Relaxed surfaces of Y4ZrRu2N (C2/c)

Miller indices refer to the conventional cell with roughly a = 15.6 Å, b = 6.4 Å, c = 6.9 Å, beta = 95.4°. A slab's termination, or an adsorbate's site, needn't be the most stable one. Unless it was free, the lattice is the bulk crystal's, which may come from another functional.

A (100) slab (4 N, 8 Ru, 16 Y and 4 Zr atoms), relaxed in r2SCAN with the first 12 atoms held:
32
Lattice="6.4105 0 0 0 6.8182 0 0 0 28.9438" pbc="T T F"
Y 3.533 0.005 12.577
Y 2.877 3.414 12.577
N 1.603 1.332 13.051
N 4.808 4.741 13.051
Y 6.083 2.658 13.524
Y 0.328 6.068 13.524
Ru 5.076 0.763 15.434
Y 2.325 1.586 15.42
Ru 1.335 4.172 15.434
Y 4.085 4.995 15.42
Zr 5.974 2.621 16.936
Zr 0.437 6.03 16.936
Ru 1.919 1.49 7.772
Ru 4.492 4.899 7.772
Y 5.69 2.412 7.856
Y 0.72 5.821 7.856
Zr 3.612 0.006 9.154
Zr 2.798 3.415 9.154
Y 0.93 1.101 10.677
Ru 4.586 1.842 10.674
Y 5.481 4.51 10.677
Ru 1.825 5.251 10.674
Y 4.083 0.28 18.367
Y 2.327 3.689 18.367
Ru 1.323 1.015 18.552
Ru 5.087 4.424 18.552
Y 6.174 2.545 20.373
Y 0.237 5.954 20.373
N 4.661 0.493 20.675
N 1.75 3.903 20.675
Y 2.934 1.882 21.109
Y 3.476 5.291 21.109

A (110) slab (4 N, 8 Ru, 16 Y and 4 Zr atoms), relaxed in r2SCAN with the first 13 atoms held:
32
Lattice="6.8182 0 0 -0.831 8.4051 0 0 0 26.2315" pbc="T T F"
N 2.994 0.536 10.849
Zr 0.874 4.572 11.253
Ru 5.834 2.841 11.51
Y 4.245 8.017 11.847
Y 3.248 2.451 12.42
Y 0.836 7.767 12.453
Ru 2.731 5.617 12.655
Y 5.317 5.253 13.576
N 5.572 7.719 13.812
Y -0.161 1.779 14.048
Ru 2.425 1.414 14.968
Y 1.908 4.581 15.203
Y 3.489 7.67 15.171
Y 5.364 7.919 7.686
N 6.225 1.628 8.128
Y -0.152 3.853 8.076
Ru 2.324 3.931 9.194
Y 4.214 1.787 9.269
Y 1.953 6.951 9.342
Y 0.901 1.403 9.91
Ru -0.657 6.682 10.034
Zr 4.323 4.913 10.452
Y -0.011 7.427 15.811
Ru 6.097 4.376 16.177
Zr 4.295 2.514 16.36
N 2.173 6.563 16.9
Zr 0.806 2.198 17.127
Ru 5.771 0.383 17.396
Y 4.161 5.655 17.793
Y 3.208 0.118 18.213
Ru 2.752 3.246 18.35
Y 0.945 5.246 18.307

A (30-1) slab (10 N, 20 Ru, 40 Y and 10 Zr atoms), relaxed in r2SCAN:
80
Lattice="6.4105 0 0 0 24.3856 0 0 0 25.0075" pbc="T T F"
Y 0.42 8.629 7.693
Y 2.786 20.822 7.693
Y 3.989 11.776 7.778
Y 5.627 23.969 7.778
Zr 2.535 1.423 8.14
Zr 0.67 13.616 8.14
Ru 1.478 11.233 8.402
Ru 1.727 23.426 8.402
Ru 1.762 3.684 8.53
Ru 1.443 15.877 8.53
Y 3.695 6.163 8.578
N 1.976 7.471 8.603
Y 5.92 18.356 8.578
N 1.229 19.664 8.603
Y 5.501 3.218 8.664
Y 4.115 15.411 8.664
Ru 4.47 1.03 9.915
Y 0.575 6.053 9.877
Y 2.745 9.167 9.925
Ru 5.146 13.222 9.915
Y 2.63 18.246 9.877
Y 0.46 21.36 9.925
Ru 5.39 8.389 10.242
Ru 4.226 20.582 10.242
N 4.868 4.801 10.316
Zr 6.117 10.832 10.257
N 4.748 16.994 10.316
Zr 3.499 23.025 10.257
Y 0.761 0.529 10.795
Y 2.444 12.722 10.795
Y 2.938 3.449 10.865
Y 0.267 15.642 10.865
Y 4.27 6.468 11.947
Y 5.346 18.661 11.947
Y 6.168 3.55 12.075
Y 3.448 15.743 12.075
Ru 1.445 10.651 12.386
Ru 1.76 22.843 12.386
N 1.603 2.156 12.504
Zr 0.602 8.252 12.504
N 1.603 14.348 12.504
Zr 2.603 20.445 12.504
Ru 1.445 5.853 12.622
Ru 1.76 18.046 12.622
Y 3.448 0.761 12.933
Y 6.168 12.954 12.933
Y 4.27 10.036 13.06
Y 5.346 22.228 13.06
Y 0.267 0.862 14.143
Y 2.938 13.055 14.143
Y 2.444 3.782 14.213
Y 0.761 15.975 14.213
N 4.868 11.702 14.691
N 4.748 23.895 14.691
Zr 6.117 5.672 14.75
Ru 5.39 8.115 14.765
Zr 3.499 17.865 14.75
Ru 4.226 20.308 14.765
Ru 5.146 3.281 15.092
Y 2.745 7.337 15.083
Y 0.575 10.451 15.131
Ru 4.47 15.474 15.092
Y 0.46 19.53 15.083
Y 2.63 22.644 15.131
Y 4.115 1.093 16.344
Y 5.501 13.285 16.344
N 1.976 9.033 16.404
Y 3.695 10.341 16.43
N 1.229 21.226 16.404
Y 5.92 22.534 16.43
Ru 1.443 0.627 16.478
Ru 1.762 12.82 16.478
Ru 1.478 5.271 16.605
Ru 1.727 17.464 16.605
Zr 0.67 2.888 16.868
Zr 2.535 15.081 16.868
Y 3.989 4.728 17.229
Y 5.627 16.921 17.229
Y 0.42 7.875 17.314
Y 2.786 20.068 17.314

A (11-1) slab (6 N, 12 Ru, 24 Y and 6 Zr atoms), relaxed in r2SCAN:
48
Lattice="8.4461 0 0 3.1036 8.829 0 0 0 28.7142" pbc="T T F"
Y 6.745 5.865 7.778
Ru 5.711 8.358 8.269
Zr 3.757 6.757 8.505
Ru 4.461 4.472 8.769
Y 9.831 4.473 8.95
Y 8.998 7.871 9.251
Y 3.997 1.752 9.582
N 7.892 5.7 9.716
Y 0.331 0.816 9.939
N 6.288 1.219 9.895
Y 6.741 3.51 10.293
Y 5.987 7.133 10.735
Ru 2.732 7.158 11.001
Ru 1.448 3.022 11.238
Zr 3.659 4.748 11.263
Y 8.884 5.691 11.965
Y 6.163 0.624 12.212
Zr 2.987 1.706 12.832
Ru 5.223 3.383 12.76
Ru 6.926 8.148 13.253
Y 3.751 8.135 13.523
Y 8.313 2.817 13.729
Y 6.323 5.604 14.227
N 7.201 0.669 14.357
N 8.753 5.084 14.357
Y 2.737 4.563 14.487
Y 9.193 7.351 14.985
Y 5.309 2.033 15.191
Ru 2.134 2.02 15.461
Zr 6.073 8.462 15.882
Ru 3.837 6.785 15.954
Y 8.239 0.715 16.502
Y 8.622 4.477 16.749
Zr 5.401 5.419 17.451
Ru 7.613 7.146 17.476
Ru 6.328 3.01 17.714
Y 3.073 3.035 17.979
Y 10.765 6.657 18.421
N 8.115 0.119 18.819
Y 5.626 0.523 18.775
N 9.614 4.468 18.998
Y 5.063 8.416 19.132
Y 8.509 2.297 19.464
Y 7.675 5.694 19.764
Ru 4.6 5.696 19.945
Zr 5.304 3.41 20.209
Ru 3.349 1.81 20.445
Y 2.315 4.303 20.937

A (31-1) slab (6 N, 12 Ru, 24 Y and 6 Zr atoms), relaxed in r2SCAN:
48
Lattice="9.3586 0 0 2.1665 10.0896 0 0 0 26.0584" pbc="T T F"
Y 5.539 0.675 7.807
Y 7.721 7.203 8.086
Y 9.624 1.363 8.528
Y 4.93 9.181 8.819
Zr 4.668 3.686 8.858
Ru 2.915 1.912 9.261
N 7.367 9.089 9.297
Ru 5.482 5.926 9.411
Ru 6.971 2.164 9.465
N 2.742 9.341 9.481
Ru 9.628 6.172 9.785
Y 9.8 9.134 10.026
Zr 7.706 4.586 10.084
Y 2.959 6.954 10.268
Y 4.821 0.92 10.99
Y 1.491 3.656 11.19
Y 6.718 7.518 11.249
Y 1.189 0.233 11.607
Y 5.124 4.369 12.081
Y 7.749 2.075 12.291
Zr 9.685 6.581 12.405
Ru 7.684 5.008 12.894
Ru 10.46 8.97 12.895
N 0.795 2.065 13.029
N 5.474 2.065 13.029
Ru 2.655 5.251 13.163
Ru 5.431 9.213 13.165
Zr 3.43 7.639 13.654
Y 3.2 2.056 13.768
Y 7.991 9.851 13.978
Y 9.759 3.898 14.451
Y 6.397 6.703 14.81
Y 9.458 0.475 14.869
Y 6.128 3.211 15.069
Y 10.156 7.266 15.791
Y 3.316 5.087 16.032
Zr 5.41 9.635 15.975
Ru 3.487 8.048 16.274
Ru 3.978 1.966 16.593
N 10.373 4.88 16.578
Ru 7.633 8.295 16.648
Ru 8.034 2.219 16.798
N 5.748 5.132 16.762
Zr 6.28 0.445 17.2
Y 8.186 5.039 17.239
Y 1.325 2.767 17.53
Y 5.394 7.017 17.973
Y 5.41 3.456 18.251

A (311) slab (8 N, 16 Ru, 32 Y and 8 Zr atoms), relaxed in r2SCAN:
64
Lattice="9.3586 0 0 -3.3773 10.8513 0 0 0 29.2169" pbc="T T F"
Y -1.014 10.7 8.008
Y 7.139 6.89 8.366
Y 2.332 9.292 8.634
Zr 8.379 0.466 8.68
Ru 4.963 8.827 9.115
Y 5.194 3.965 9.371
Y 1.039 5.498 9.433
Ru -0.16 8.437 9.398
Ru 6.035 1.14 9.647
N 7.115 5.074 9.609
N 3.184 5.006 9.774
Ru 1.047 1.221 9.966
Zr -2.406 9.373 10.621
Y 8.203 2.936 10.864
Y 3.831 6.851 10.917
Y 3.712 0.308 11.011
Y 2.682 3.558 11.526
Y 3.943 10.524 11.565
Y 7.298 6.053 11.704
Zr 0.603 7.972 11.849
Ru 0.532 5.208 12.31
Y 0.979 0.976 12.949
N 7.959 1.674 12.92
Ru 4.869 5.101 12.901
N 3.308 1.605 12.984
Y 5.583 2.33 12.963
Ru -1.736 8.99 13.086
Ru 2.53 8.697 13.325
Zr 2.472 5.967 13.909
Y 5.129 7.963 14.134
Y -0.733 3.562 14.301
Y 0.493 10.441 14.321
Y 7.596 0.363 14.896
Y -0.536 7.241 14.916
Y 2.96 2.84 15.083
Zr 5.617 4.836 15.308
Ru 5.56 2.106 15.892
Ru 0.467 1.813 16.131
N 4.782 9.198 16.233
Ru 3.221 5.702 16.316
Y 2.507 8.473 16.254
N 0.131 9.129 16.297
Y -2.248 9.827 16.268
Ru 7.558 5.595 16.907
Zr 7.486 2.831 17.368
Y 0.791 4.75 17.513
Y 4.147 0.279 17.652
Y 5.408 7.245 17.691
Y 4.378 10.495 18.205
Y 4.259 3.953 18.3
Y -0.114 7.867 18.353
Zr 1.137 1.43 18.596
Ru -2.316 9.582 19.251
N 4.906 5.798 19.443
N 0.975 5.729 19.608
Ru 2.055 9.663 19.57
Ru 8.25 2.367 19.819
Y 7.05 5.305 19.784
Y 2.895 6.838 19.846
Ru 3.127 1.976 20.102
Zr -0.289 10.337 20.537
Y 5.758 1.511 20.583
Y 0.95 3.914 20.851
Y 9.104 0.104 21.209

A (10-1) slab (8 N, 16 Ru, 32 Y and 8 Zr atoms), relaxed in r2SCAN with the first 24 atoms held:
64
Lattice="6.4105 0 0 0 16.3731 0 0 0 27.5869" pbc="T T F"
Y 5.53 0.154 11.671
Y 4.085 8.34 11.671
N 4.808 2.483 12.176
Zr 0.437 6.576 12.176
N 4.808 10.669 12.176
Zr 2.768 14.763 12.176
Y 4.085 4.812 12.68
Y 5.53 12.999 12.68
Y 2.877 1.616 13.286
Y 0.328 9.802 13.286
Ru 1.335 4.566 13.466
Ru 1.87 12.752 13.466
Ru 5.076 7.513 14.121
Ru 4.54 15.699 14.121
Y 6.083 2.276 14.301
Y 3.533 10.463 14.301
Y 2.325 7.267 14.907
Y 0.88 15.453 14.907
N 1.603 1.409 15.411
Zr 5.974 5.503 15.411
N 1.603 9.596 15.411
Zr 3.642 13.689 15.411
Y 2.325 3.738 15.916
Y 0.88 11.925 15.916
Y 1.569 1.573 7.979
Y 6.099 4.207 8.023
Y 1.636 9.76 7.979
Y 3.516 12.394 8.023
Ru 5.653 1.201 8.921
N 1.696 3.712 8.872
Ru 3.963 9.387 8.921
N 1.509 11.898 8.872
Zr 5.8 7.626 9.073
Zr 3.816 15.813 9.073
Y 2.446 5.922 9.312
Y 0.76 14.109 9.312
Y 3.688 2.708 10.111
Y 5.927 10.894 10.111
Ru 5.129 5.556 10.254
Ru 4.487 13.742 10.254
Ru 1.835 0.378 10.553
Ru 1.371 8.565 10.553
Y 0.413 3.233 11.021
Y 2.792 11.419 11.021
Y 3.618 0.66 16.566
Y 5.998 8.846 16.566
Ru 5.04 3.514 17.034
Ru 4.576 11.7 17.034
Ru 1.282 6.523 17.333
Ru 1.923 14.709 17.333
Y 0.483 1.184 17.476
Y 2.722 9.371 17.476
Y 3.965 6.156 18.275
Y 5.651 14.343 18.275
Zr 0.611 4.452 18.513
Zr 2.594 12.639 18.513
N 4.901 0.181 18.715
Ru 2.448 2.691 18.666
N 4.715 8.367 18.715
Ru 0.758 10.878 18.666
Y 4.774 2.319 19.608
Y 0.311 7.871 19.564
Y 4.842 10.506 19.608
Y 2.894 16.058 19.564

A (111) slab (6 N, 12 Ru, 24 Y and 6 Zr atoms), relaxed in r2SCAN with the first 16 atoms held:
48
Lattice="8.4461 0 0 -1.7619 9.1912 0 0 0 28.1287" pbc="T T F"
Y 4.704 3.05 12.025
Y 7.289 5.287 12.224
N 7.133 2.823 12.525
N 6.252 7.419 12.525
Y 6.976 0.359 12.825
Y 1.116 2.596 13.025
Zr 2.027 5.849 13.32
Y -0.314 8.094 14.011
Ru 2.889 8.401 14.06
Ru 3.566 4.14 14.425
Y 5.128 6.547 14.565
Y 6.705 3.103 14.859
Ru -0.18 5.511 14.999
Ru 0.498 1.25 15.365
Y 3.701 1.557 15.413
Zr 1.36 3.802 16.104
Y 5.436 7.719 7.828
Y 1.078 1.322 7.995
N -0.855 7.921 8.184
N 0.41 3.387 8.526
Y -0.751 5.328 8.506
Y 1.549 7.943 8.66
Zr 4.565 1.859 8.955
Y 2.234 4.168 9.611
Ru 5.327 4.506 9.62
Ru 6.027 0.064 9.884
Y 7.485 2.555 10.226
Ru 2.39 1.494 10.506
Y -1.12 8.25 10.548
Ru 1.167 6.456 10.928
Y 4.358 6.715 11.08
Zr 2.047 8.972 11.681
Y 2.292 7.078 16.418
Y 6.613 0.125 16.659
N 4.7 6.84 16.938
N 5.557 2.275 17.059
Y 4.491 4.386 17.242
Y 7.133 6.692 17.349
Zr 1.427 0.684 17.695
Y 7.503 2.994 18.345
Ru 2.143 3.151 18.401
Ru 1.435 8.146 18.783
Y 4.451 1.461 19.015
Ru 7.774 0.265 19.238
Y 4.427 7.223 19.22
Y 1.175 5.465 19.544
Ru 6.856 5.541 19.783
Zr -0.805 7.936 20.238

A (310) slab (6 N, 12 Ru, 24 Y and 6 Zr atoms), relaxed in r2SCAN with the first 19 atoms held:
48
Lattice="6.8182 0 0 -0.831 12.3627 0 0 0 27.6067" pbc="T T F"
Y 4.245 7.283 11.486
Y 5.317 4.028 11.679
Y 0.836 6.773 11.899
Ru 5.003 10.278 12.739
Zr 4.283 0.237 12.793
Y 1.908 2.658 12.785
N 5.572 6.079 13.068
Zr 0.043 11.92 13.343
Ru 6.14 1.879 13.397
Y 2.417 9.499 13.35
Y 3.489 5.385 14.237
Y 5.826 8.13 14.457
Y 0.08 4.875 14.649
N 2.163 3.586 15.082
Ru 1.594 7.368 15.09
Ru 1.9 12.166 15.075
Y 4.245 2.297 15.515
Y 4.486 11.404 15.708
Y 0.836 1.787 15.928
Y 5.416 9.324 7.753
Ru 5.717 3.1 8.701
Zr 4.434 5.242 8.76
Y 1.953 7.69 8.91
Zr 0.708 4.633 9.237
N 5.388 10.902 9.161
Ru 6.147 7.045 9.354
Y 3.251 2.177 9.537
Y 6.641 0.652 10.094
Y 3.419 10.477 10.254
Y 0.044 9.873 10.632
Ru 2.71 4.769 10.807
N 2.163 8.586 11
Ru 2.335 0.083 11.173
Ru 5.048 5.148 16.707
Y 1.086 9.961 16.691
Zr 3.445 7.547 16.886
N 5.499 1.087 17.219
Y 2.351 4.459 17.343
Zr -0.019 6.934 17.358
Ru 5.201 9.327 17.557
Y 3.399 0.368 18.157
Y 5.862 3.075 18.457
Y -0.64 12.266 18.645
Ru 1.642 2.285 18.787
N 1.337 10.852 18.923
Ru 1.879 7.247 18.991
Y 3.185 9.599 19.465
Y 0.072 9.128 19.739
